Relaxed structures from a DFT study of Si in place of Hf at the 180° domain wall on (010) in polar orthorhombic (Pca21) Hf0.5Zr0.5O2

They can include metastable forms and reference structures, such as a clean host or a free molecule. Learned potentials proposed many of the starting structures, and made any amorphous part.

The defect with the wall at one place (Hf35O144SiZr36), relaxed in r2SCAN+rVV10:
216
Lattice="5.0629 5.2509 0 -5.0629 5.2509 0 -0.0001 0.0004 45.5355" pbc="T T T"
O -1.318 1.568 -0.001
O 1.208 3.781 0.019
O -3.856 6.329 0.007
O 1.206 6.329 0.007
O -1.318 6.819 -0.001
O 1.208 9.032 0.019
Hf 0.016 2.541 1.218
Zr -2.503 5.338 1.232
Zr 2.56 5.338 1.232
Hf 0.016 7.792 1.218
O 1.728 1.917 2.254
O -0.791 6.022 2.28
O 4.272 6.022 2.28
O 1.728 7.168 2.254
O -0.861 3.43 2.809
O -0.861 8.681 2.809
O -3.389 4.507 2.854
O 1.674 4.507 2.854
Zr -2.569 2.756 3.899
Zr 2.493 2.756 3.899
Hf -0.044 5.097 3.905
Hf -0.044 10.348 3.905
O -1.277 1.414 4.915
O -3.821 6.428 4.911
O 1.242 6.428 4.911
O -1.277 6.665 4.915
O 1.241 3.811 5.268
O -1.272 4.027 5.265
O 3.791 4.027 5.265
O 1.241 9.062 5.268
Hf -0.013 2.439 6.265
Zr -2.547 5.382 6.276
Zr 2.516 5.382 6.276
Hf -0.013 7.69 6.265
O 1.803 1.919 7.256
O -0.713 5.941 7.282
O 4.349 5.941 7.282
O 1.804 7.17 7.256
O -0.717 3.315 7.955
O -3.255 4.535 7.982
O 1.807 4.535 7.982
O -0.718 8.566 7.954
Zr -2.537 2.743 8.963
Zr 2.526 2.743 8.963
Hf -0.009 5.045 8.966
Hf -0.009 10.296 8.966
O -3.801 6.421 9.95
O 1.262 6.421 9.949
O -1.257 1.358 9.953
O -1.257 6.609 9.952
O 1.261 3.796 10.338
O -1.253 3.98 10.338
O 3.81 3.981 10.338
O 1.261 9.047 10.338
Hf 0.005 2.402 11.312
Zr -2.529 5.358 11.324
Zr 2.534 5.358 11.324
Hf 0.005 7.653 11.312
O -0.683 5.906 12.325
O 4.378 5.908 12.328
O -3.23 7.143 12.301
O 1.832 7.143 12.3
O -0.679 3.277 13.012
O -3.217 4.51 13.038
O 1.844 4.511 13.039
O -0.681 8.529 13.011
Zr -2.508 2.712 14.013
Zr 2.555 2.715 14.012
Hf 0.02 5.014 14.014
Hf 0.02 10.263 14.016
O -1.229 1.327 15.009
O -3.776 6.391 15.001
O 1.289 6.39 15
O -1.229 6.58 14.998
O 1.288 3.765 15.388
O -1.224 3.949 15.387
O 1.288 9.013 15.383
O -1.225 9.206 15.389
Hf 0.032 2.376 16.363
Zr -2.499 5.327 16.37
Zr 2.555 5.326 16.376
Hf 0.029 7.623 16.364
O -0.667 5.879 17.378
O 4.373 5.901 17.41
O -3.217 7.103 17.357
O 1.843 7.105 17.363
O -0.671 8.505 18.05
O -0.651 3.252 18.062
O -3.202 4.461 18.064
O 1.87 4.475 18.083
Hf 0.06 10.225 19.05
Zr -2.451 2.671 19.058
Zr 2.577 2.676 19.064
Hf 0.058 5 19.074
O -3.743 6.329 20.038
O 1.341 6.339 20.078
O -1.181 6.58 20.064
O -1.179 1.321 20.164
O 1.306 3.713 20.418
O -1.2 3.972 20.42
O 1.322 8.945 20.384
O -1.186 9.202 20.438
Zr -2.516 5.29 21.421
Hf 0.057 7.637 21.421
Hf 0.059 2.371 21.474
Zr 2.619 5.293 21.452
O -3.221 7.098 22.35
O -0.833 6.008 22.535
O 1.776 7.011 22.463
O 4.381 5.845 22.723
O -0.812 3.304 23.021
O 1.73 4.412 23.009
O -3.473 4.459 22.995
O -0.637 8.577 23.105
Si 0.135 10.102 23.93
Zr 2.572 2.687 24.026
Hf 0.074 5.051 24.033
Zr -2.512 2.663 24.111
O -4.075 6.103 24.881
O 3.858 4.404 25.108
O -1.379 4.298 25.249
O 1.086 6.363 25.213
O 1.148 8.923 25.225
O 1.223 3.617 25.306
O -1.548 6.872 25.47
O -1.533 1.685 25.594
Zr -2.831 5.294 26.414
Zr 2.453 5.269 26.445
Hf -0.199 8.07 26.506
Hf -0.257 2.924 26.591
O 3.179 3.512 27.483
O 0.641 4.631 27.525
O 0.574 9.845 27.501
O -1.927 3.562 27.591
O 0.737 1.891 27.993
O -1.854 6.129 28.094
O 0.682 7.212 28.091
O 3.207 6.118 28.155
Zr 2.431 2.577 29.13
Hf -0.14 5.508 29.142
Hf -0.124 0.243 29.161
Zr 2.407 7.83 29.186
O 1.122 3.913 30.15
O 3.674 4.147 30.158
O -1.387 4.161 30.192
O 1.118 9.18 30.166
O 1.127 1.311 30.487
O -1.385 1.515 30.543
O 1.116 6.551 30.525
O -1.398 6.78 30.521
Hf -0.118 2.886 31.523
Zr -2.664 5.199 31.528
Zr 2.401 5.183 31.522
Hf -0.127 8.126 31.528
O -1.939 3.395 32.515
O 3.125 3.391 32.508
O 0.594 4.612 32.539
O 0.583 9.868 32.533
O 0.602 1.979 33.2
O -1.919 6.012 33.233
O 3.134 6.007 33.235
O 0.59 7.238 33.212
Hf -0.108 0.243 34.223
Zr 2.429 2.541 34.214
Hf -0.103 5.493 34.227
Zr 2.428 7.792 34.211
O 1.153 3.914 35.207
O -1.361 4.104 35.208
O 3.702 4.103 35.206
O 1.152 9.167 35.205
O 1.153 1.287 35.586
O -1.364 1.478 35.59
O 1.153 6.537 35.591
O -1.365 6.729 35.592
Hf -0.093 2.852 36.573
Zr -2.629 5.155 36.575
Zr 2.435 5.155 36.575
Hf -0.092 8.102 36.572
O -1.908 3.363 37.562
O 3.156 3.363 37.562
O 0.618 4.58 37.59
O 0.617 9.832 37.589
O 0.611 1.956 38.26
O -1.907 5.979 38.286
O 3.157 5.979 38.285
O 0.611 7.208 38.261
Hf -0.091 0.207 39.273
Hf -0.091 5.459 39.273
Zr -2.62 7.766 39.262
Zr 2.442 7.766 39.262
O 1.169 3.87 40.279
O -1.343 4.087 40.276
O 3.72 4.087 40.276
O 1.169 9.121 40.279
O 1.171 1.232 40.628
O -1.348 1.471 40.631
O 1.171 6.482 40.628
O -1.348 6.722 40.632
Hf -0.06 2.8 41.633
Zr -2.598 5.141 41.64
Zr 2.465 5.141 41.639
Hf -0.06 8.051 41.633
O -1.773 3.394 42.691
O -4.301 4.463 42.737
O 0.762 4.463 42.737
O -1.773 8.645 42.691
O 0.685 1.873 43.261
O -1.834 5.982 43.288
O 3.228 5.982 43.288
O 0.685 7.125 43.261
Zr 2.394 2.561 44.305
Hf -0.124 5.356 44.319
Hf 4.939 5.356 44.319
Zr 2.394 7.812 44.305
O -1.309 4.117 45.528
O 3.754 4.117 45.528

The defect with the wall at one place (Hf35O144SiZr36), relaxed in r2SCAN+rVV10:
216
Lattice="5.0629 5.2509 0 -5.0629 5.2509 0 -0.0001 0.0004 45.5355" pbc="T T T"
O -1.275 4.103 0.016
O 3.788 4.103 0.016
O -3.836 6.316 0.014
O 1.227 6.316 0.014
Hf 0.027 2.552 1.206
Zr -2.466 5.346 1.229
Zr 2.597 5.346 1.229
Hf 0.027 7.803 1.206
O 1.755 1.952 2.242
O 1.755 7.203 2.242
O -0.772 0.805 2.28
O -0.772 6.056 2.28
O -0.835 3.462 2.804
O -0.835 8.713 2.804
O -3.369 4.543 2.851
O 1.694 4.543 2.851
Zr -2.551 2.792 3.886
Zr 2.512 2.792 3.886
Hf -0.023 5.131 3.904
Hf -0.023 10.382 3.904
O -1.258 1.456 4.91
O -3.805 6.471 4.907
O 1.258 6.471 4.907
O -1.258 6.707 4.91
O 1.261 3.854 5.262
O -1.254 4.071 5.262
O 3.809 4.071 5.262
O 1.261 9.105 5.262
Hf 0.002 2.489 6.261
Zr -2.529 5.431 6.268
Zr 2.534 5.431 6.268
Hf 0.002 7.74 6.261
O -0.701 0.746 7.279
O 1.819 1.973 7.252
O -0.701 5.997 7.279
O 1.819 7.224 7.252
O -0.701 3.373 7.952
O -3.243 4.596 7.978
O 1.82 4.596 7.979
O -0.702 8.625 7.952
Zr -2.525 2.808 8.955
Zr 2.537 2.808 8.955
Hf 0.004 5.109 8.963
Hf 0.004 10.36 8.963
O -1.246 1.428 9.949
O -3.792 6.492 9.947
O 1.271 6.492 9.947
O -1.246 6.679 9.949
O 1.274 3.867 10.336
O -1.242 4.052 10.335
O 3.821 4.053 10.335
O 1.274 9.118 10.335
Hf 0.013 2.48 11.31
Zr -2.518 5.435 11.317
Zr 2.545 5.435 11.317
Hf 0.013 7.731 11.309
O -0.679 0.74 12.326
O 1.842 1.974 12.299
O -0.677 5.989 12.323
O 1.842 7.225 12.297
O -0.671 3.364 13.01
O -3.212 4.598 13.036
O 1.85 4.599 13.036
O -0.672 8.615 13.009
Zr -2.504 2.805 14.007
Zr 2.559 2.808 14.007
Hf 0.026 5.106 14.013
Hf 0.026 10.354 14.014
O -1.224 1.424 15.005
O -3.774 6.489 15
O 1.291 6.489 14.998
O -1.226 6.677 14.996
O 1.293 3.862 15.386
O -1.221 4.048 15.385
O 3.841 4.053 15.388
O 1.294 9.113 15.384
Hf 0.032 2.479 16.359
Zr -2.496 5.43 16.365
Zr 2.558 5.432 16.371
Hf 0.032 7.728 16.365
O -0.689 0.758 17.409
O 1.846 1.958 17.356
O -0.665 5.986 17.372
O 1.851 7.218 17.36
O -0.654 3.362 18.061
O -3.201 4.581 18.072
O 1.865 4.587 18.076
O -0.662 8.616 18.053
Zr -2.455 2.799 19.058
Zr 2.569 2.798 19.057
Hf 0.049 5.108 19.068
Hf 0.06 10.35 19.055
O -1.195 6.689 20.047
O -3.75 6.458 20.057
O 1.332 6.467 20.06
O -1.18 1.451 20.162
O 1.3 3.839 20.41
O -1.206 4.094 20.427
O 3.865 4.074 20.427
O 1.321 9.085 20.405
Zr -2.515 5.425 21.438
Zr 2.607 5.43 21.442
Hf 0.055 7.742 21.38
Hf 0.056 2.501 21.485
O 1.852 2.003 22.366
O 1.792 7.177 22.425
O -0.807 6.135 22.515
O -0.667 0.747 22.719
O -0.845 3.443 23.029
O 1.681 4.582 22.985
O -0.594 8.749 23.048
O -3.435 4.661 23.079
Si 0.101 10.227 23.941
Zr 2.657 2.911 23.979
Zr -2.54 2.795 24.098
Hf 0.001 5.144 24.064
O 0.865 0.96 25.013
O 3.799 4.568 25.024
O 1.094 6.395 25.212
O 1.083 9 25.226
O 1.252 3.701 25.29
O -1.481 6.936 25.286
O -1.345 4.332 25.366
O -1.615 1.824 25.586
Zr -2.832 5.395 26.379
Hf -0.098 2.742 26.532
Zr 2.504 5.333 26.486
Hf -0.043 7.848 26.535
O -1.469 8.866 27.553
O 1.163 1.607 27.682
O -3.962 4.247 27.691
O 1.13 4.292 27.724
O -1.402 6.256 27.788
O 1.156 6.863 27.825
O -1.302 3.6 27.905
O 3.664 6.212 27.965
Hf -0.104 5.252 29.022
Zr -2.559 7.842 28.997
Hf 5.056 5.255 29.074
Zr 2.533 7.775 29.117
O 1.199 3.68 30.213
O 3.737 4.119 30.15
O 1.2 8.939 30.219
O -1.318 4.157 30.306
O -3.919 6.363 30.33
O 1.113 6.332 30.401
O -1.403 6.751 30.371
O -1.393 1.465 30.506
Hf -0.099 2.755 31.53
Zr -2.665 5.127 31.537
Zr 2.421 5.098 31.505
Hf -0.104 7.948 31.497
O -1.851 8.552 32.502
O 0.646 9.719 32.533
O -1.85 3.325 32.565
O 0.688 4.462 32.571
O 0.732 1.809 33.121
O 0.705 7.085 33.146
O -1.799 5.949 33.171
O 3.229 5.924 33.194
Hf -0.059 0.123 34.197
Hf -0.048 5.378 34.209
Zr -2.578 7.705 34.185
Zr 2.478 7.692 34.198
O 1.199 3.798 35.205
O -1.316 4.024 35.214
O 3.744 4.015 35.2
O 1.195 9.054 35.199
O -1.317 1.388 35.572
O -3.867 6.432 35.554
O 1.192 6.427 35.574
O -1.323 6.646 35.564
Hf -0.052 2.756 36.561
Zr -2.589 5.07 36.565
Zr 2.479 5.064 36.569
Hf -0.052 8.006 36.56
O -1.859 3.279 37.559
O 0.668 4.488 37.587
O -1.856 8.53 37.558
O 0.662 9.742 37.581
O 0.665 1.865 38.243
O 0.661 7.12 38.247
O -1.857 5.901 38.27
O 3.204 5.9 38.273
Hf -0.049 0.127 39.26
Hf -0.049 5.378 39.26
Zr -2.581 7.689 39.253
Zr 2.482 7.69 39.252
O 1.21 3.795 40.273
O -1.305 4.017 40.272
O 3.758 4.016 40.271
O 1.209 9.048 40.271
O -1.309 1.401 40.622
O -3.856 6.41 40.618
O 1.207 6.409 40.62
O -1.31 6.652 40.622
Hf -0.025 2.736 41.618
Zr -2.56 5.078 41.636
Zr 2.503 5.077 41.636
Hf -0.025 7.987 41.618
O -1.733 3.332 42.685
O 0.798 4.398 42.735
O -1.732 8.583 42.685
O 0.797 9.649 42.734
O 0.722 1.808 43.246
O 0.722 7.06 43.246
O -1.805 5.919 43.286
O 3.257 5.919 43.286
Zr 2.409 2.525 44.29
Hf -0.082 5.316 44.316
Hf 4.981 5.316 44.316
Zr 2.409 7.775 44.29
O -1.288 1.555 45.514
O 1.234 3.768 45.522
O -1.288 6.806 45.515
O 1.234 9.019 45.522
